Relaxed structures from a DFT study of interstitial H in amorphous In-Zn oxide (In:Zn = 2:1)

They can include metastable forms and reference structures, such as a clean host or a free molecule. Learned potentials proposed many of the starting structures, and made any amorphous part.

A periodic cell (HIn48O96Zn24, charge +1), relaxed in r2SCAN:
169
Lattice="13.0295 0 0 0 13.0295 0 0 0 13.0295" pbc="T T T"
In 9.017 6.299 0.122
O 0.42 11.791 0.105
O 0.21 2.248 0.256
O 9.453 2.668 0.319
O 10.983 5.366 0.318
O 6.85 6.248 0.496
O 0.417 6.745 0.619
In 7.695 1.616 0.774
In 2.199 2.227 0.802
Zn 1.744 5.288 0.787
O 10.155 7.997 0.82
O 3.231 6.62 0.945
O 8.116 9.786 1.006
In 12.322 10.32 1.009
O 4.31 1.933 1.065
O 5.372 10.279 1.137
Zn 2.096 11.876 1.079
In 6.504 8.339 1.233
In 12.44 0.532 1.251
Zn 4.831 0.025 1.359
In 1.775 8.271 1.446
In 10.735 3.71 1.626
In 6.976 4.501 1.626
O 6.855 12.736 1.6
In 11.709 6.84 1.79
O 1.56 0.548 1.975
O 2.307 3.964 2.022
O 11.513 11.847 2.1
O 8.943 5.054 2.153
O 12.782 8.8 2.302
O 2.302 10.275 2.275
O 11.525 1.993 2.52
O 6.81 2.506 2.494
Zn 9.286 9.002 2.478
Zn 4.769 2.833 2.708
O 5.345 4.777 2.899
O 11.863 5.003 2.895
In 3.918 6.381 2.869
O 7.82 7.775 2.949
O 5.09 8.125 3.02
In 4.408 10.307 2.984
O 4.278 12.439 3.087
O 8.981 0.408 3.382
O 2.111 7.375 3.388
In 7.578 11.816 3.431
O 10.538 7.657 3.458
Zn 2.701 0.427 3.597
Zn 10.48 11.885 3.658
Zn 2.309 3.823 3.93
In 9.036 6.207 3.934
O 9.219 10.449 3.931
O 3.41 2.24 3.983
Zn 1.713 10.699 4.123
O 6.224 10.42 4.222
In 10.54 1.624 4.275
In 7.435 1.8 4.377
In 12.149 8.627 4.389
O 9.056 3.052 4.629
In 6.576 8.316 4.577
O 3.572 5.426 4.742
In 12.179 4.821 4.9
O 1.601 12.504 4.889
O 3.579 10.414 4.954
In 5.572 4.922 5.113
O 7.187 6.223 5.088
O 11.305 12.904 5.093
O 6.918 12.961 5.17
In 1.785 6.523 5.263
O 12.745 6.82 5.322
O 0.653 9.644 5.293
O 5.932 2.91 5.399
O 1.224 4.402 5.424
Zn 5.229 11.759 5.499
O 10.251 5.563 5.59
Zn 0.072 0.221 5.693
Zn 4.273 1.89 5.655
O 11.611 2.941 5.675
Zn 9.294 9.787 5.901
H 12.413 2.532 6.168
O 11.075 9.084 6.166
O 4.126 0.114 6.282
O 7.801 8.551 6.273
In 9.526 3.733 6.543
In 3.242 9.15 6.489
Zn 2.506 12.211 6.647
O 0.655 1.84 6.753
O 5.067 8.238 6.84
O 9.395 1.042 7.091
In 11.269 7.011 7.06
O 2.364 7.346 7.088
Zn 10.665 12.543 7.068
O 7.718 4.334 7.238
O 5.41 5.433 7.212
O 9.161 11.233 7.232
In 7.605 12.82 7.233
In 1.906 3.563 7.349
In 7.496 6.411 7.324
In 12.914 10.071 7.279
O 3.843 2.733 7.432
Zn 6.515 9.483 7.393
O 5.884 11.321 7.415
O 12.584 12.182 7.391
O 2.054 10.473 7.495
In 5.957 3.394 7.784
O 12.72 5.397 7.764
O 6.37 1.351 7.957
O 9.438 6.794 8.021
Zn 4.34 0.819 8.164
In 4.143 6.684 8.232
O 12.643 8.187 8.182
O 10.218 3.697 8.427
In 0.581 0.78 8.614
Zn 1.001 6.659 8.565
O 2.502 12.969 8.601
O 2.647 5.212 8.733
Zn 9.982 1.767 8.772
In 12.146 3.851 9.009
O 7.109 9.602 9.229
O 1.159 3.023 9.305
O 11.872 1.662 9.359
In 9.05 10.738 9.376
Zn 2.067 10.921 9.369
O 7.666 12.43 9.41
O 6.923 6.525 9.565
In 5.708 11.396 9.598
O 0.241 10.423 9.738
O 10.653 12.107 9.847
O 6.097 3.253 9.898
In 9.258 6.93 10.049
O 4.162 7.836 9.955
O 10.07 9.046 10.013
O 4.956 0.362 10.051
In 6.899 1.325 10.133
In 12.22 8.607 10.26
O 8.99 1.927 10.433
O 3.6 11.013 10.426
In 2.644 4.066 10.536
O 0.898 7.218 10.471
In 6.308 8.316 10.67
O 0.895 0.278 10.758
O 11.22 6.821 10.82
In 3.074 0.142 11
In 6.683 4.851 11.026
Zn 2.529 8.017 10.993
O 11.678 3.825 11.085
In 12.388 11.759 11.143
In 9.516 0.091 11.339
In 12.62 1.927 11.371
O 8.739 5.132 11.352
Zn 9.725 3.448 11.502
O 6.013 10.524 11.482
O 4.517 4.841 11.564
O 3.105 2.251 11.673
O 8.229 7.842 11.714
O 8.867 11.166 11.754
In 12.585 5.693 11.857
O 1.369 4.66 12.024
O 7.437 0.438 12.106
O 11.703 9.859 12.118
O 11.371 0.384 12.284
In 9.625 9.325 12.255
Zn 4.804 2.935 12.42
In 4.13 10.197 12.411
O 5.265 8.158 12.487
Zn 4.521 6.43 12.579
O 2.37 9.083 12.59
O 6.639 3.379 12.834
O 3.617 12.304 12.936
In 7.15 11.388 12.998

A periodic cell (HIn48O96Zn24, charge +1), relaxed in HSE06:
169
Lattice="13.0295 0 0 0 13.0295 0 0 0 13.0295" pbc="T T T"
In 9.029 6.312 0.093
O 0.415 11.784 0.109
O 0.243 2.214 0.228
O 9.432 2.685 0.328
O 10.967 5.365 0.316
O 6.926 6.268 0.531
O 0.405 6.743 0.62
In 7.678 1.635 0.76
In 2.205 2.205 0.818
Zn 1.731 5.28 0.785
O 10.153 7.998 0.804
O 3.226 6.608 0.949
O 8.102 9.767 0.988
In 12.314 10.326 1.007
O 4.31 1.93 1.064
O 5.36 10.259 1.147
Zn 2.09 11.861 1.091
In 12.442 0.535 1.241
In 6.51 8.333 1.224
Zn 4.829 0.012 1.362
In 1.768 8.261 1.458
In 10.706 3.725 1.635
In 6.994 4.514 1.631
O 6.863 12.728 1.596
In 11.7 6.841 1.772
O 1.555 0.541 1.98
O 2.283 3.943 2.014
O 11.513 11.856 2.083
O 8.948 5.029 2.196
O 12.778 8.805 2.287
O 2.311 10.255 2.287
O 11.504 1.999 2.489
O 6.827 2.505 2.494
Zn 9.287 9.007 2.461
Zn 4.786 2.836 2.702
O 5.361 4.784 2.89
O 11.861 5.01 2.885
In 3.939 6.389 2.858
O 7.843 7.774 2.949
O 5.119 8.116 3.027
In 4.408 10.297 2.99
O 4.263 12.416 3.081
O 8.981 0.41 3.396
O 2.129 7.361 3.385
O 10.547 7.647 3.435
In 7.575 11.832 3.438
Zn 2.703 0.426 3.602
Zn 10.471 11.902 3.637
Zn 2.33 3.82 3.928
In 9.043 6.216 3.931
O 9.208 10.461 3.916
O 3.429 2.237 3.985
Zn 1.732 10.68 4.144
O 6.228 10.428 4.214
In 10.555 1.631 4.256
In 7.447 1.802 4.375
In 12.141 8.599 4.38
In 6.622 8.335 4.541
O 9.069 3.021 4.661
O 3.592 5.431 4.72
In 12.192 4.836 4.881
O 1.612 12.496 4.896
O 3.591 10.35 4.969
In 5.582 4.929 5.114
O 7.185 6.237 5.087
O 11.308 12.921 5.076
O 6.929 12.971 5.174
In 1.805 6.514 5.256
O 12.769 6.814 5.318
O 0.581 9.684 5.269
O 5.952 2.925 5.385
O 1.242 4.407 5.435
Zn 5.243 11.748 5.513
O 11.638 2.956 5.633
O 10.262 5.57 5.574
Zn 0.074 0.209 5.693
Zn 4.309 1.881 5.651
Zn 9.281 9.779 5.902
H 12.421 2.549 6.132
O 11.044 9.035 6.138
O 4.139 0.106 6.28
O 7.758 8.56 6.272
In 9.529 3.767 6.532
In 3.267 9.145 6.548
Zn 2.511 12.214 6.648
O 0.66 1.833 6.756
O 5.037 8.241 7.01
Zn 10.653 12.529 7.036
O 9.385 1.004 7.115
In 11.255 7.017 7.061
O 2.365 7.335 7.076
O 7.72 4.347 7.223
O 5.405 5.428 7.216
O 9.151 11.215 7.245
In 7.603 12.816 7.244
In 1.929 3.534 7.344
In 7.476 6.41 7.33
In 12.912 10.071 7.251
O 3.862 2.73 7.421
Zn 6.513 9.486 7.435
O 5.893 11.329 7.438
O 12.573 12.164 7.386
O 2.042 10.462 7.489
In 5.976 3.392 7.781
O 12.665 5.432 7.796
O 6.379 1.355 7.96
O 9.42 6.793 8.017
Zn 4.345 0.818 8.162
O 12.612 8.223 8.171
In 4.131 6.657 8.27
O 10.243 3.664 8.387
Zn 0.978 6.675 8.548
In 0.576 0.778 8.608
O 2.486 12.968 8.584
O 2.642 5.188 8.729
Zn 9.99 1.753 8.774
In 12.15 3.845 9.002
O 1.154 3.03 9.282
O 7.101 9.616 9.27
O 11.887 1.659 9.365
In 9.051 10.754 9.384
Zn 2.054 10.959 9.359
O 7.658 12.428 9.418
O 6.916 6.524 9.569
In 5.71 11.405 9.623
O 0.245 10.427 9.777
O 6.142 3.251 9.887
O 10.646 12.104 9.88
In 9.263 6.942 10.039
O 4.144 7.755 10.025
O 10.064 9.062 10.007
O 4.952 0.366 10.052
In 6.908 1.319 10.128
In 12.203 8.627 10.248
O 8.998 1.912 10.438
O 0.866 7.245 10.446
O 3.596 11.019 10.428
In 2.621 4.059 10.533
O 0.906 0.273 10.748
In 6.311 8.303 10.674
O 11.206 6.85 10.842
In 3.08 0.143 11.014
In 6.685 4.848 11.017
Zn 2.481 8.038 10.999
O 11.688 3.825 11.074
In 12.389 11.761 11.153
O 8.733 5.136 11.337
In 9.519 0.09 11.357
In 12.619 1.918 11.364
Zn 9.722 3.448 11.504
O 4.522 4.843 11.544
O 6.001 10.545 11.504
O 3.098 2.259 11.67
O 8.243 7.846 11.688
In 12.568 5.705 11.848
O 8.868 11.177 11.781
O 1.363 4.709 11.997
O 7.44 0.45 12.11
O 11.686 9.871 12.129
In 9.622 9.328 12.242
O 11.375 0.393 12.282
Zn 4.789 2.962 12.431
In 4.134 10.2 12.418
Zn 4.447 6.462 12.516
O 5.294 8.145 12.489
O 2.397 9.072 12.618
O 6.629 3.405 12.85
O 3.605 12.297 12.938
In 7.155 11.384 13.005

A periodic cell (HIn48O96Zn24, charge +1), relaxed in r2SCAN:
169
Lattice="13.0295 0 0 0 13.0295 0 0 0 13.0295" pbc="T T T"
O 0.422 11.751 0.074
O 0.218 2.217 0.175
In 8.985 6.276 0.166
O 10.985 5.359 0.332
O 9.451 2.667 0.357
O 6.756 6.225 0.532
O 0.412 6.745 0.641
In 7.72 1.59 0.814
In 2.184 2.243 0.764
Zn 1.763 5.304 0.804
O 10.146 7.972 0.838
O 3.256 6.614 0.977
O 8.117 9.78 1.024
In 12.314 10.306 1.013
Zn 2.097 11.883 1.028
O 4.282 1.943 1.069
In 12.42 0.543 1.217
O 5.355 10.275 1.154
Zn 4.824 0.037 1.348
In 6.484 8.353 1.255
In 1.782 8.261 1.447
O 6.839 12.726 1.608
In 10.73 3.715 1.65
In 6.945 4.466 1.654
In 11.702 6.833 1.821
O 1.543 0.547 1.908
O 2.276 3.95 2.027
O 8.906 5.088 2.134
O 11.486 11.853 2.051
O 2.284 10.278 2.246
O 12.794 8.814 2.338
O 11.526 1.987 2.511
O 6.753 2.474 2.5
Zn 9.284 9.011 2.503
Zn 4.723 2.815 2.743
O 5.322 4.762 2.935
O 11.811 5.012 2.94
In 3.913 6.388 2.917
O 7.8 7.796 2.965
O 5.061 8.149 3.046
In 4.377 10.328 2.991
O 4.255 12.46 3.074
O 8.964 0.439 3.372
O 2.096 7.382 3.405
In 7.583 11.829 3.438
Zn 2.652 0.431 3.54
O 10.532 7.69 3.477
Zn 10.472 11.955 3.624
Zn 2.265 3.811 3.928
In 9.022 6.22 3.942
O 9.226 10.486 3.928
O 3.351 2.22 4.002
Zn 1.628 10.701 4.058
O 6.196 10.446 4.222
In 10.5 1.715 4.288
In 7.363 1.816 4.41
In 12.195 8.607 4.413
O 8.929 3.116 4.569
In 6.543 8.332 4.598
O 1.442 12.515 4.748
O 3.56 5.436 4.784
In 12.129 4.732 4.958
O 3.513 10.526 4.957
In 5.57 4.914 5.148
O 7.161 6.253 5.102
O 11.31 12.958 5.054
O 6.927 12.952 5.196
In 1.749 6.502 5.272
O 12.712 6.775 5.315
O 5.824 2.885 5.425
O 1.205 4.387 5.426
O 0.789 9.55 5.37
Zn 5.226 11.79 5.444
Zn 0.025 0.489 5.622
O 10.195 5.621 5.616
Zn 4.093 1.952 5.748
O 11.459 2.947 5.713
Zn 9.296 9.781 5.872
O 11.113 9.138 6.148
O 4.071 0.101 6.245
O 7.751 8.625 6.285
In 3.056 9.216 6.429
Zn 2.421 12.226 6.414
In 9.543 3.712 6.512
O 1.069 1.641 6.764
O 4.939 8.357 6.796
In 11.253 7.002 7.046
Zn 10.71 12.571 6.989
O 9.427 1.047 7.075
O 2.304 7.384 7.09
O 7.682 4.28 7.173
O 5.429 5.491 7.242
O 9.228 11.223 7.22
In 7.707 12.801 7.23
In 7.519 6.362 7.327
In 12.901 10.089 7.311
In 1.836 3.604 7.356
Zn 6.412 9.52 7.39
O 12.612 12.196 7.355
O 3.803 2.822 7.481
O 5.868 11.441 7.48
O 2.068 10.673 7.571
O 12.724 5.379 7.744
In 5.907 3.377 7.794
Zn 4.764 0.372 8.047
O 6.475 1.344 7.95
O 9.421 6.846 8.03
In 4.106 6.75 8.176
O 12.623 8.173 8.176
H 2.956 1.452 8.469
O 10.135 3.764 8.47
In 0.556 0.709 8.57
Zn 0.983 6.64 8.58
O 2.784 0.521 8.746
Zn 9.963 1.818 8.748
O 2.631 5.262 8.741
In 12.088 3.865 8.995
O 7.104 9.57 9.215
O 11.869 1.663 9.279
O 1.114 3.066 9.329
In 9.122 10.681 9.344
O 7.789 12.409 9.42
Zn 2.079 10.578 9.521
O 6.964 6.487 9.596
O 0.233 10.328 9.726
In 5.861 11.34 9.687
O 6.115 3.221 9.899
O 4.168 7.867 9.93
O 10.721 12.025 9.852
O 10.067 8.981 10.044
O 5.122 0.266 10.099
In 9.251 6.861 10.071
In 6.969 1.323 10.158
In 12.204 8.528 10.274
O 9.035 1.904 10.447
O 3.609 11.051 10.399
In 2.644 4.09 10.527
O 0.91 7.194 10.488
O 0.908 0.174 10.637
In 6.311 8.264 10.679
O 11.241 6.713 10.756
In 3.157 0.171 10.955
In 6.687 4.813 11.034
Zn 2.571 7.914 11.036
O 11.679 3.779 11.09
In 12.413 11.7 11.15
In 9.545 0.034 11.301
In 12.647 1.883 11.288
O 8.735 5.097 11.404
Zn 9.744 3.421 11.543
O 6.039 10.464 11.537
O 3.121 2.248 11.641
O 4.53 4.829 11.582
O 8.224 7.8 11.747
O 8.876 11.123 11.746
In 12.579 5.633 11.885
O 7.503 0.414 12.132
O 1.394 4.657 12.051
O 11.713 9.797 12.127
O 11.394 0.368 12.242
In 9.62 9.29 12.272
Zn 4.807 2.93 12.43
In 4.133 10.183 12.418
O 5.254 8.146 12.491
O 2.378 9.062 12.576
Zn 4.644 6.361 12.702
O 6.648 3.349 12.845
O 3.636 12.303 12.907
In 7.181 11.385 13.019

A periodic cell (HIn48O96Zn24, charge +1), relaxed in HSE06:
169
Lattice="13.0295 0 0 0 13.0295 0 0 0 13.0295" pbc="T T T"
O 0.248 2.187 0.145
O 0.416 11.743 0.072
In 8.974 6.284 0.156
O 10.969 5.358 0.329
O 9.429 2.684 0.367
O 6.774 6.243 0.559
O 0.403 6.741 0.651
In 7.7 1.61 0.796
In 2.188 2.224 0.775
Zn 1.76 5.298 0.799
O 10.13 7.967 0.825
O 3.265 6.596 0.992
O 8.099 9.767 1.012
In 12.31 10.315 1.013
Zn 2.089 11.871 1.033
O 4.279 1.944 1.064
In 12.421 0.551 1.209
O 5.335 10.258 1.167
Zn 4.82 0.026 1.343
In 6.48 8.363 1.254
In 1.777 8.248 1.455
O 6.846 12.722 1.603
In 10.699 3.732 1.655
In 6.947 4.476 1.657
In 11.687 6.836 1.801
O 1.534 0.542 1.907
O 2.243 3.928 2.02
O 11.503 11.866 2.047
O 8.896 5.094 2.146
O 12.786 8.822 2.326
O 2.29 10.259 2.252
O 11.505 1.999 2.481
O 6.765 2.477 2.498
Zn 9.277 9.016 2.492
Zn 4.732 2.819 2.737
O 5.328 4.769 2.932
O 11.79 5.023 2.932
In 3.928 6.402 2.924
O 7.807 7.799 2.968
In 4.374 10.328 3.001
O 5.077 8.148 3.067
O 4.239 12.445 3.061
O 8.965 0.439 3.385
O 2.105 7.37 3.405
In 7.58 11.843 3.442
Zn 2.651 0.432 3.536
O 10.537 7.686 3.456
Zn 10.463 11.977 3.604
Zn 2.276 3.808 3.927
In 9.024 6.234 3.937
O 9.216 10.502 3.912
O 3.362 2.219 4.002
Zn 1.632 10.677 4.062
O 6.197 10.456 4.215
In 10.515 1.725 4.271
In 7.376 1.815 4.402
In 12.188 8.58 4.405
O 8.94 3.09 4.582
In 6.575 8.346 4.579
O 1.456 12.5 4.746
O 3.571 5.437 4.771
In 12.131 4.75 4.939
O 3.515 10.489 4.975
O 11.313 12.977 5.042
In 5.575 4.921 5.149
O 7.161 6.259 5.106
O 6.939 12.962 5.199
In 1.757 6.491 5.266
O 12.724 6.766 5.311
O 5.845 2.898 5.407
O 1.214 4.387 5.442
O 0.746 9.555 5.356
Zn 5.252 11.779 5.466
Zn 0.04 0.458 5.624
O 10.193 5.635 5.603
Zn 4.135 1.933 5.735
O 11.46 2.975 5.675
Zn 9.29 9.785 5.869
O 11.096 9.106 6.125
O 4.084 0.088 6.249
O 7.73 8.641 6.276
Zn 2.449 12.19 6.391
In 9.557 3.729 6.496
In 3.075 9.203 6.464
O 1.058 1.628 6.782
O 4.919 8.357 6.891
Zn 10.702 12.565 6.963
O 9.423 1.024 7.093
In 11.242 7.009 7.053
O 2.307 7.37 7.072
O 7.694 4.275 7.164
O 5.435 5.483 7.244
O 9.223 11.215 7.232
In 7.71 12.799 7.239
In 1.87 3.57 7.348
In 7.518 6.34 7.332
In 12.896 10.083 7.282
Zn 6.414 9.513 7.42
O 12.604 12.176 7.356
O 3.83 2.809 7.466
O 5.883 11.444 7.499
O 2.057 10.652 7.563
In 5.929 3.369 7.786
O 12.665 5.425 7.78
O 6.481 1.34 7.952
O 9.408 6.841 8.034
Zn 4.766 0.376 8.055
In 4.104 6.731 8.192
O 12.598 8.208 8.169
O 10.161 3.74 8.436
H 2.947 1.441 8.479
In 0.55 0.693 8.57
Zn 0.972 6.649 8.569
O 2.639 5.247 8.734
O 2.782 0.517 8.757
Zn 9.975 1.811 8.752
In 12.097 3.861 8.986
O 7.092 9.579 9.249
O 11.887 1.665 9.283
O 1.117 3.089 9.3
In 9.128 10.698 9.352
O 7.787 12.403 9.427
Zn 2.067 10.605 9.514
O 6.965 6.483 9.597
In 5.869 11.348 9.707
O 0.229 10.337 9.758
O 6.155 3.216 9.883
O 10.712 12.029 9.886
O 4.169 7.824 9.951
O 10.062 8.999 10.04
O 5.129 0.267 10.104
In 9.254 6.877 10.07
In 6.98 1.315 10.151
In 12.199 8.546 10.267
O 3.6 11.058 10.407
O 9.041 1.891 10.451
In 2.624 4.094 10.523
O 0.899 7.226 10.463
O 0.902 0.173 10.627
In 6.305 8.251 10.676
O 11.23 6.751 10.789
In 3.163 0.173 10.958
In 6.689 4.808 11.013
Zn 2.562 7.906 11.048
O 11.685 3.781 11.077
In 12.409 11.702 11.161
In 9.546 0.035 11.321
In 12.634 1.874 11.283
O 8.723 5.106 11.402
Zn 9.738 3.425 11.545
O 3.114 2.257 11.632
O 4.545 4.836 11.57
O 6.027 10.491 11.559
O 8.231 7.801 11.73
O 8.882 11.133 11.777
In 12.558 5.639 11.883
O 1.386 4.707 12.023
O 7.507 0.424 12.135
O 11.694 9.808 12.143
O 11.393 0.377 12.248
In 9.615 9.289 12.261
Zn 4.793 2.953 12.432
In 4.134 10.186 12.424
O 5.277 8.144 12.488
O 2.406 9.043 12.601
Zn 4.659 6.361 12.716
O 6.637 3.369 12.858
O 3.622 12.3 12.904
In 7.188 11.386 13.024

A periodic cell (HIn48O96Zn24, charge +1), relaxed in r2SCAN:
169
Lattice="13.0295 0 0 0 13.0295 0 0 0 13.0295" pbc="T T T"
O 0.412 11.769 0.07
O 0.222 2.221 0.202
In 8.973 6.282 0.152
O 10.966 5.377 0.31
O 9.431 2.675 0.359
O 6.773 6.225 0.522
O 0.409 6.74 0.617
In 7.708 1.585 0.818
In 2.199 2.204 0.751
Zn 1.766 5.298 0.775
O 10.14 7.978 0.816
O 3.25 6.617 0.949
O 4.296 1.913 1.046
O 8.12 9.773 1.004
In 12.303 10.325 0.995
Zn 2.089 11.874 1.03
O 5.363 10.279 1.143
In 12.422 0.545 1.231
In 6.485 8.35 1.243
Zn 4.809 0.006 1.344
In 1.772 8.274 1.427
In 10.726 3.725 1.63
In 6.951 4.465 1.64
O 6.838 12.726 1.605
In 11.696 6.853 1.793
O 1.549 0.535 1.94
O 2.328 3.942 1.976
O 8.907 5.09 2.133
O 11.488 11.859 2.066
O 12.78 8.813 2.294
O 2.273 10.289 2.265
O 11.514 2.002 2.507
O 6.747 2.481 2.509
Zn 9.28 9.027 2.49
Zn 4.712 2.832 2.688
O 5.326 4.766 2.922
O 11.813 5.033 2.899
In 3.906 6.387 2.885
O 7.8 7.806 2.962
O 5.067 8.138 3.025
In 4.376 10.309 2.968
O 4.267 12.452 3.093
O 8.961 0.458 3.379
O 2.077 7.371 3.36
In 7.582 11.845 3.437
O 10.53 7.708 3.462
Zn 2.659 0.418 3.582
Zn 10.48 11.979 3.644
Zn 2.262 3.817 3.877
In 9.009 6.241 3.925
O 9.229 10.508 3.912
O 3.366 2.24 3.971
Zn 1.685 10.754 4.125
O 6.209 10.448 4.202
In 10.503 1.734 4.292
In 7.368 1.826 4.414
In 12.194 8.646 4.373
O 8.924 3.131 4.584
In 6.537 8.344 4.592
O 3.558 5.466 4.765
In 12.116 4.775 4.91
O 3.562 10.454 4.93
O 1.512 12.541 4.875
In 5.552 4.937 5.127
O 7.149 6.265 5.104
O 11.311 12.985 5.074
In 1.737 6.544 5.237
O 6.911 12.966 5.192
O 1.182 4.439 5.313
O 12.691 6.813 5.324
O 0.767 9.562 5.336
Zn 5.183 11.797 5.39
O 5.834 2.914 5.49
O 10.194 5.661 5.599
Zn 0.034 0.493 5.665
Zn 4.14 1.927 5.681
O 11.46 2.996 5.692
Zn 9.281 9.833 5.851
O 11.101 9.183 6.118
O 4.085 0.124 6.212
O 7.767 8.638 6.268
In 3.128 9.194 6.439
In 9.582 3.744 6.513
Zn 2.394 12.356 6.663
O 1.024 1.753 6.759
O 4.996 8.296 6.795
In 11.193 7.117 6.967
Zn 10.725 12.598 7.039
O 9.403 1.06 7.091
O 2.329 7.364 7.071
O 7.742 4.322 7.188
O 5.413 5.409 7.241
O 9.218 11.247 7.22
In 7.676 12.806 7.228
In 1.592 3.75 7.338
In 7.507 6.394 7.317
In 12.927 10.113 7.29
O 3.675 2.864 7.438
Zn 6.429 9.527 7.381
O 12.641 12.235 7.372
O 2.067 10.585 7.531
O 5.831 11.425 7.482
O 12.921 5.219 7.725
In 6.016 3.361 7.769
O 6.383 1.311 7.948
H 3.347 2.109 7.968
O 9.422 6.863 8.008
Zn 4.673 0.276 8.084
O 12.614 8.151 8.133
In 4.117 6.703 8.181
O 10.147 3.789 8.483
O 2.722 0.171 8.649
In 0.66 0.812 8.606
Zn 0.994 6.664 8.566
O 2.64 5.245 8.745
Zn 9.977 1.829 8.751
In 12.076 3.872 9.062
O 7.119 9.567 9.206
O 11.877 1.669 9.29
In 9.114 10.687 9.341
O 1.128 3.026 9.368
O 7.76 12.409 9.411
Zn 2.099 10.697 9.452
O 6.968 6.484 9.564
O 0.243 10.353 9.695
In 5.844 11.317 9.693
O 10.706 12.041 9.836
O 6.119 3.214 9.872
O 4.196 7.833 9.924
O 10.081 8.981 10.028
O 5.1 0.251 10.123
In 9.268 6.853 10.05
In 6.944 1.302 10.16
In 12.219 8.544 10.242
O 9.012 1.907 10.434
O 3.642 10.97 10.411
In 2.647 4.072 10.522
O 0.928 7.239 10.458
O 0.903 0.212 10.691
O 11.283 6.675 10.651
In 6.319 8.259 10.668
In 3.122 0.138 10.898
In 6.683 4.81 11.015
Zn 2.586 7.961 11.006
O 11.66 3.772 11.135
In 12.414 11.714 11.123
In 9.543 0.045 11.297
In 12.643 1.885 11.315
O 8.727 5.099 11.385
Zn 9.717 3.414 11.544
O 6.064 10.446 11.54
O 3.129 2.231 11.623
O 4.54 4.819 11.566
O 8.237 7.796 11.717
O 8.881 11.129 11.732
In 12.574 5.648 11.88
O 1.384 4.667 12.021
O 7.502 0.413 12.131
O 11.718 9.803 12.104
O 11.383 0.369 12.251
In 9.624 9.295 12.252
Zn 4.81 2.905 12.408
In 4.139 10.183 12.413
O 5.261 8.138 12.483
O 2.378 9.069 12.575
Zn 4.62 6.366 12.662
O 6.643 3.341 12.836
O 3.616 12.295 12.894
In 7.188 11.386 13.013
